Relaxed crystal structures

Ca2Nb3O8 (C2/m), relaxed in r2SCAN:
{"group": "C2/m", "cell": {"a": 11.697, "b": 6.112, "c": 5.213, "beta": 111.8}, "sites": [["Ca", "4i", 0.268, 0, 0.8267], ["Nb", "2a", 0, 0, 0], ["Nb", "4h", 0, 0.2837, 0.5], ["O", "4i", 0.0976, 0, 0.4156], ["O", "4i", 0.3826, 0, 0.5625], ["O", "8j", 0.1077, 0.2241, 0.8982]]}

CaLaCoNbO6 (Pc), relaxed in r2SCAN:
{"group": "Pc", "cell": {"a": 5.523, "b": 5.666, "c": 9.61, "beta": 124.91}, "sites": [["Ca", "2a", 0, 0.1968, 0], ["La", "2a", 0.4739, 0.2957, 0.4968], ["Co", "2a", 0.2341, 0.2521, 0.7483], ["Nb", "2a", 0.7333, 0.2461, 0.2466], ["O", "2a", 0.0648, 0.0449, 0.2917], ["O", "2a", 0.3979, 0.4449, 0.2024], ["O", "2a", 0.4853, 0.0364, 0.6998], ["O", "2a", 0.586, 0.275, 0.0046], ["O", "2a", 0.8931, 0.2184, 0.4917], ["O", "2a", 0.9787, 0.4649, 0.7995]]}

CaLaZnNbO6 (Pc), no spin, relaxed in r2SCAN:
{"group": "Pc", "cell": {"a": 5.542, "b": 5.684, "c": 9.628, "beta": 124.97}, "sites": [["Ca", "2a", 0, 0.1974, 0], ["La", "2a", 0.4745, 0.2948, 0.497], ["Zn", "2a", 0.235, 0.2501, 0.749], ["Nb", "2a", 0.7339, 0.2469, 0.247], ["O", "2a", 0.0667, 0.0476, 0.2941], ["O", "2a", 0.3985, 0.4418, 0.2019], ["O", "2a", 0.4887, 0.0373, 0.6999], ["O", "2a", 0.5898, 0.2763, 0.0062], ["O", "2a", 0.8911, 0.2178, 0.4917], ["O", "2a", 0.9794, 0.4648, 0.8008]]}

CaLaMgNbO6 (Pc), no spin, relaxed in r2SCAN:
{"group": "Pc", "cell": {"a": 5.537, "b": 5.646, "c": 9.626, "beta": 125.05}, "sites": [["Ca", "2a", 0, 0.2012, 0], ["La", "2a", 0.4776, 0.289, 0.4975], ["Mg", "2a", 0.2372, 0.2502, 0.7494], ["Nb", "2a", 0.7356, 0.2483, 0.2473], ["O", "2a", 0.0655, 0.0441, 0.2928], ["O", "2a", 0.4027, 0.4472, 0.2036], ["O", "2a", 0.488, 0.0364, 0.7026], ["O", "2a", 0.5856, 0.2738, 0.0053], ["O", "2a", 0.8976, 0.221, 0.4932], ["O", "2a", 0.9841, 0.4645, 0.7987]]}

SrCaCrNbO6 (Pc), relaxed in r2SCAN:
{"group": "Pc", "cell": {"a": 5.504, "b": 5.533, "c": 9.533, "beta": 125.2}, "sites": [["Sr", "2a", 0, 0.2312, 0], ["Ca", "2a", 0.4875, 0.2867, 0.4982], ["Cr", "2a", 0.2464, 0.2491, 0.7495], ["Nb", "2a", 0.747, 0.2478, 0.2501], ["O", "2a", 0.0694, 0.0355, 0.2862], ["O", "2a", 0.4439, 0.4758, 0.2221], ["O", "2a", 0.4963, 0.036, 0.7126], ["O", "2a", 0.5482, 0.266, -0.0006], ["O", "2a", 0.924, 0.2416, 0.4999], ["O", "2a", 1.0023, 0.4756, 0.7789]]}

Ca2CrNbO6 (P21/c), relaxed in PBEsol:
{"group": "P2_1/c", "cell": {"a": 5.366, "b": 5.48, "c": 9.326, "beta": 124.92}, "sites": [["Ca", "4e", 0.2388, 0.0463, 0.7486], ["Cr", "2a", 0, 0, 0], ["Nb", "2d", 0.5, 0, 0.5], ["O", "4e", 0.1627, 0.2083, 0.4589], ["O", "4e", 0.2498, 0.7064, 0.4571], ["O", "4e", 0.3283, 0.0214, 0.2479]]}

SrCaCrNbO6 (Pc), relaxed in PBEsol:
{"group": "Pc", "cell": {"a": 5.467, "b": 5.496, "c": 9.47, "beta": 125.18}, "sites": [["Sr", "2a", 0, 0.2306, 0], ["Ca", "2a", 0.4873, 0.2867, 0.4981], ["Cr", "2a", 0.2464, 0.2492, 0.7495], ["Nb", "2a", 0.7468, 0.2481, 0.25], ["O", "2a", 0.0696, 0.0334, 0.2856], ["O", "2a", 0.4427, 0.4773, 0.2227], ["O", "2a", 0.494, 0.0368, 0.7129], ["O", "2a", 0.5459, 0.2654, -0.0021], ["O", "2a", 0.9265, 0.2425, 0.5013], ["O", "2a", 0.003, 0.4743, 0.7782]]}

CaLaMnNbO6 (Pc), relaxed in r2SCAN:
{"group": "Pc", "cell": {"a": 5.571, "b": 5.748, "c": 9.705, "beta": 124.88}, "sites": [["Ca", "2a", 0, 0.1956, 0], ["La", "2a", 0.4715, 0.2982, 0.4966], ["Mn", "2a", 0.2333, 0.2493, 0.7489], ["Nb", "2a", 0.7322, 0.2468, 0.2468], ["O", "2a", 0.0688, 0.0522, 0.2976], ["O", "2a", 0.3952, 0.4372, 0.2002], ["O", "2a", 0.4877, 0.037, 0.6947], ["O", "2a", 0.598, 0.2819, 0.0095], ["O", "2a", 0.8796, 0.2113, 0.4887], ["O", "2a", 0.9767, 0.4658, 0.805]]}

BaCaGdNbO6 (P222), relaxed in r2SCAN:
{"group": "P222", "cell": {"a": 8.322, "b": 8.356, "c": 8.309}, "sites": [["Ba", "1a", 0, 0, 0], ["Ba", "1c", 0, 0.5, 0], ["Ba", "1d", 0, 0, 0.5], ["Ba", "1h", 0.5, 0.5, 0.5], ["Ca", "1b", 0.5, 0, 0], ["Ca", "1e", 0.5, 0.5, 0], ["Ca", "1f", 0.5, 0, 0.5], ["Ca", "1g", 0, 0.5, 0.5], ["Gd", "4u", 0.2547, 0.2522, 0.251], ["Nb", "4u", 0.2581, 0.2487, 0.7473], ["O", "4u", 0.0195, 0.262, 0.7868], ["O", "4u", 0.2056, 0.3063, 0.5185], ["O", "4u", 0.2383, 0.0152, 0.7102], ["O", "4u", 0.3004, 0.2044, 0.9827], ["O", "4u", 0.2954, 0.4811, 0.7996], ["O", "4u", 0.4852, 0.2203, 0.6865]]}
